Relaxed structures: Pnnm NiSb2(101) on I4/mmm Ba2ZnN2(001)

2 cells of NiSb2(101) on 5 of Ba2ZnN2(001), with [11-1] along [2-10]; the film is strained by +4.1% and +1.7% in the plane and −1.9% along its normal. The learned potential PET-MAD placed the film on the substrate, for up to three pairs of terminations. DFT then relaxed up to 6 Å on each side of the interface, with the rest of the substrate held and the rest of the film rigid, and the same atoms of each slab alone.

The interface (40 Ba, 40 N, 16 Ni, 32 Sb and 20 Zn atoms), relaxed in r2SCAN+rVV10:
148
Lattice="4.1458 8.2916 0 -8.2916 4.1458 0 0 0 50.4" pbc="T T F"
Ba -8.281 4.144 7.075
Ba -4.135 4.144 7.075
Ba 0.011 4.144 7.075
Ba -4.135 8.29 7.075
Ba 0.011 8.29 7.075
N -2.063 2.071 7.462
N -6.208 6.216 7.462
N -2.063 6.216 7.462
N 2.083 6.216 7.462
N -2.063 10.362 7.462
Zn -2.07 2.073 9.268
Zn -6.216 6.219 9.268
Zn -2.07 6.219 9.268
Zn 2.076 6.219 9.268
Zn -2.07 10.364 9.268
N -2.077 2.079 11.085
N -6.223 6.224 11.085
N -2.077 6.224 11.085
N 2.069 6.224 11.085
N -2.077 10.37 11.085
Ba -4.148 4.145 11.226
Ba -0.003 4.145 11.226
Ba -4.149 8.291 11.226
Ba -0.003 8.291 11.226
Ba 4.143 8.291 11.226
Ba -2.073 2.073 13.66
Ba -6.219 6.219 13.66
Ba -2.073 6.219 13.66
Ba 2.073 6.219 13.66
Ba -2.073 10.364 13.66
N 0 0 13.841
N -4.146 4.146 13.841
N 0 4.146 13.841
N -4.146 8.291 13.841
N 0 8.291 13.841
Zn 0 0 15.666
Zn -4.146 4.146 15.666
Zn 0 4.146 15.666
Zn -4.146 8.291 15.666
Zn 0 8.291 15.666
N 0 0 17.49
N -4.146 4.146 17.49
N 0 4.146 17.49
N -4.146 8.291 17.49
N 0 8.291 17.49
Ba -2.073 2.073 17.672
Ba -6.219 6.219 17.672
Ba -2.073 6.219 17.672
Ba 2.073 6.219 17.672
Ba -2.073 10.364 17.672
Ba 0 0 20.117
Ba -4.146 4.146 20.117
Ba 0 4.146 20.117
Ba -4.146 8.292 20.117
Ba 0 8.292 20.117
N -2.073 2.073 20.298
N -6.219 6.219 20.298
N -2.073 6.219 20.298
N 2.073 6.219 20.298
N -2.073 10.364 20.298
Zn -2.073 2.073 22.123
Zn -6.219 6.219 22.123
Zn -2.073 6.219 22.123
Zn 2.073 6.219 22.123
Zn -2.073 10.364 22.123
N -2.073 2.073 23.947
N -6.219 6.219 23.947
N -2.073 6.219 23.947
N 2.073 6.219 23.947
N -2.073 10.364 23.947
Ba 0 0 24.129
Ba -4.146 4.146 24.129
Ba 0 4.146 24.129
Ba -4.146 8.291 24.129
Ba 0 8.291 24.129
Ba -2.077 2.103 26.603
Ba -2.075 6.249 26.63
Ba -6.221 6.253 26.623
Ba 2.075 6.252 26.622
Ba -2.076 10.397 26.621
N -4.155 4.065 26.695
N -0.001 4.066 26.695
N -4.142 8.203 26.69
N 0.004 8.206 26.67
N -4.144 12.363 26.682
Zn -0.001 0.159 28.492
Zn -4.158 4.321 28.503
Zn 0.013 4.305 28.505
Zn -4.163 8.443 28.501
Zn -0.025 8.432 28.479
N -0.018 0.56 30.23
N -4.116 4.748 30.235
N 0.009 4.739 30.236
N -4.222 8.938 30.213
N -0.045 8.855 30.209
Ba -2.147 2.288 30.68
Ba 2.078 6.491 30.802
Ba -2.132 10.522 30.804
Ba -2.018 6.325 30.895
Ba -6.244 6.404 30.867
Sb -0.479 2.275 33.794
Sb -4.051 2.539 33.774
Sb 2.173 4.6 33.796
Sb -2.598 8.497 33.779
Ni -2.179 4.112 34.471
Ni -6.343 6.278 34.503
Ni -0.143 8.341 34.456
Ni -4.252 10.339 34.48
Sb -6.52 3.711 34.707
Sb -0.295 5.765 34.709
Sb -3.854 6.066 34.7
Sb 2.366 8.158 34.7
Sb -2.617 3.006 36.631
Sb -1.144 8.963 36.617
Sb -4.694 9.229 36.637
Sb 0.916 2.747 36.659
Ni -0.721 4.684 37.13
Ni -4.844 6.694 37.118
Ni 1.382 8.769 37.126
Ni -2.786 10.898 37.121
Sb -0.29 0.369 37.777
Sb -5.011 4.174 37.771
Sb 1.204 6.252 37.769
Sb -2.366 6.598 37.769
Sb -0.624 3.674 39.539
Sb -5.373 7.555 39.535
Sb 0.845 9.628 39.535
Sb -2.697 9.893 39.539
Ni -0.818 1.189 40.24
Ni -4.946 3.209 40.238
Ni 1.273 5.282 40.238
Ni -2.891 7.408 40.24
Sb -3.013 4.883 40.639
Sb -6.559 5.158 40.635
Sb 3.205 6.956 40.639
Sb -0.34 7.231 40.635
Sb -2.038 1.734 42.538
Sb 0.621 4.11 42.535
Sb -4.111 7.952 42.538
Sb -1.452 10.329 42.535
Ni 0.447 1.532 42.67
Ni -3.727 3.689 42.667
Ni 2.492 5.762 42.667
Ni -1.625 7.75 42.67
Sb -1.88 5.29 43.473
Sb -5.407 5.506 43.472
Sb 0.812 7.579 43.472
Sb -3.953 11.508 43.473

The strained slab of Pnnm NiSb2(101) alone (16 Ni and 32 Sb atoms), relaxed in r2SCAN+rVV10:
48
Lattice="4.1458 8.2916 0 -8.2916 4.1458 0 0 0 23.04" pbc="T T F"
Sb -0.445 2.298 6.628
Sb -3.978 2.53 6.628
Sb 2.241 4.603 6.628
Sb -2.518 8.517 6.628
Ni -2.126 4.121 7.409
Ni -6.302 6.282 7.41
Ni -0.083 8.355 7.41
Ni -4.199 10.339 7.409
Sb -6.442 3.69 7.606
Sb -0.224 5.763 7.606
Sb -3.794 6.11 7.605
Sb 2.425 8.183 7.605
Sb 0.856 2.72 9.496
Sb -2.682 2.973 9.495
Sb -1.217 8.938 9.496
Sb -4.755 9.191 9.495
Ni -0.772 4.649 9.999
Ni -4.902 6.671 9.998
Ni 1.317 8.744 9.998
Ni -2.845 10.867 9.999
Sb -0.357 0.341 10.624
Sb -5.08 4.147 10.624
Sb 1.139 6.22 10.623
Sb -2.43 6.56 10.624
Sb -0.761 3.62 12.389
Sb -5.51 7.501 12.386
Sb 0.709 9.574 12.386
Sb -2.834 9.839 12.389
Ni -0.954 1.135 13.091
Ni -5.082 3.155 13.089
Ni 1.137 5.227 13.089
Ni -3.027 7.354 13.091
Sb -3.15 4.828 13.49
Sb -6.695 5.104 13.486
Sb 3.069 6.901 13.49
Sb -0.476 7.177 13.486
Sb -2.174 1.679 15.389
Sb 0.485 4.056 15.385
Sb -4.247 7.898 15.389
Sb -1.588 10.274 15.385
Ni 0.311 1.477 15.521
Ni -3.863 3.635 15.518
Ni 2.355 5.708 15.518
Ni -1.762 7.696 15.521
Sb -2.016 5.235 16.324
Sb -5.543 5.452 16.322
Sb 0.676 7.525 16.322
Sb -4.089 11.454 16.324
